Relaxed surfaces of MoTe2 (R3m)

Miller indices refer to the conventional cell with roughly a = 3.5 Å, c = 21.0 Å. A slab's termination, or an adsorbate's site, needn't be the most stable one. Unless it was free, the lattice is the bulk crystal's, which may come from another functional.

A (0001) slab (2 Mo and 4 Te atoms), relaxed in r2SCAN+rVV10 with the first 2 atoms held:
6
Lattice="3.5465 0 0 -1.7732 3.0713 0 0 0 25.2762" pbc="T T F"
Te 0 0 10.874
Te 0 2.048 14.402
Te 0 0 7.291
Mo 0 2.048 9.08
Mo 1.773 1.024 16.194
Te 0 2.048 17.985

A (11-20) slab (10 Mo and 20 Te atoms), relaxed in r2SCAN+rVV10 with the first 12 atoms held:
30
Lattice="6.1427 0 0 2.0476 7.1121 0 0 0 30.5391" pbc="T T F"
Te 1.024 1.792 12.61
Te 3.071 5.32 12.61
Mo 5.119 7.111 12.61
Te 4.095 1.792 14.383
Te 6.143 5.32 14.383
Mo 2.048 7.111 14.383
Te 1.024 1.792 16.156
Te 3.071 5.32 16.156
Mo 5.119 7.111 16.156
Te 4.095 1.792 17.929
Te 6.143 5.32 17.929
Mo 2.048 7.111 17.929
Te 3.604 1.322 6.614
Te 5.649 5.747 6.626
Mo 7.133 7.09 8.547
Mo 4.533 7.111 8.788
Te 0.708 1.945 8.96
Te 2.789 5.147 8.977
Te 3.989 1.652 10.612
Te 6.033 5.451 10.621
Mo 2.155 7.107 10.899
Mo 5.227 7.107 19.64
Te 0.918 1.652 19.927
Te 2.961 5.451 19.918
Te 3.78 1.945 21.579
Te 5.86 5.147 21.563
Mo 7.604 7.111 21.751
Mo 4.062 7.09 21.992
Te 0.533 1.322 23.925
Te 2.577 5.747 23.914

A (0 1 -1 11) slab (10 Mo and 20 Te atoms), relaxed in r2SCAN+rVV10 with the first 12 atoms held:
30
Lattice="3.5465 0 0 1.7732 13.3193 0 0 0 30.7303" pbc="T T F"
Te 3.546 8.369 12.21
Mo 3.546 11.057 12.631
Te 1.773 12.88 13.6
Te 1.773 5.773 13.85
Mo 1.773 8.46 14.271
Te 3.546 10.283 15.24
Te 3.546 3.176 15.49
Mo 3.546 5.863 15.911
Te 1.773 7.686 16.88
Te 1.773 0.579 17.13
Mo 1.773 3.267 17.551
Te 3.546 5.09 18.52
Te 3.546 2.873 7.25
Te 1.773 7.321 7.935
Mo 3.546 5.378 8.01
Te 1.773 0.273 8.928
Mo 1.773 2.964 9.364
Te 3.546 4.793 10.485
Te 1.773 10.964 10.565
Mo 3.546 0.332 10.99
Te 1.773 2.14 11.97
Te 1.773 11.309 18.732
Mo 3.546 0.669 19.189
Te 1.773 2.488 20.169
Te 3.546 8.611 20.197
Mo 3.546 11.312 20.791
Te 1.773 13.13 21.775
Mo 1.773 8.837 22.187
Te 1.773 6.534 23.241
Te 3.546 10.448 23.425

A (01-15) slab (14 Mo and 28 Te atoms), relaxed in r2SCAN+rVV10 with the first 20 atoms held:
42
Lattice="7.0929 0 0 1.7732 8.7627 0 0 0 32.0295" pbc="T T F"
Te 3.546 0.729 12.276
Te 7.093 0.729 12.276
Mo 1.773 1.585 14.153
Mo 5.32 1.585 14.153
Te 3.546 3.638 14.369
Te 7.093 3.638 14.369
Te 3.546 7.698 14.768
Te 7.093 7.698 14.768
Mo 1.773 8.553 16.646
Mo 5.32 8.553 16.646
Te 1.773 1.844 16.862
Te 5.32 1.844 16.862
Te 1.773 5.904 17.261
Te 5.32 5.904 17.261
Mo 3.546 6.759 19.138
Mo 7.093 6.759 19.138
Te 3.546 0.05 19.355
Te 7.093 0.05 19.355
Te 3.546 4.11 19.754
Te 7.093 4.11 19.754
Te 7.092 4.894 7.489
Te 3.544 6.46 7.74
Te 7.094 7.016 9.119
Mo 2.143 5.044 9.45
Mo 4.949 5.049 9.451
Te 1.792 2.476 9.726
Te 5.304 2.483 9.729
Mo 7.095 3.392 11.645
Mo 3.546 3.383 11.661
Te 1.79 5.486 11.974
Te 5.305 5.485 11.976
Mo 5.319 4.923 21.64
Mo 1.774 4.91 21.691
Te 3.572 6.981 21.849
Te 7.068 6.977 21.848
Te 1.774 2.199 21.973
Te 5.319 2.244 22.434
Mo 3.229 3.323 23.889
Mo 7.409 3.324 23.888
Te 5.319 5.047 24.432
Te 1.773 5.509 24.353
Te 1.772 1.994 25.636
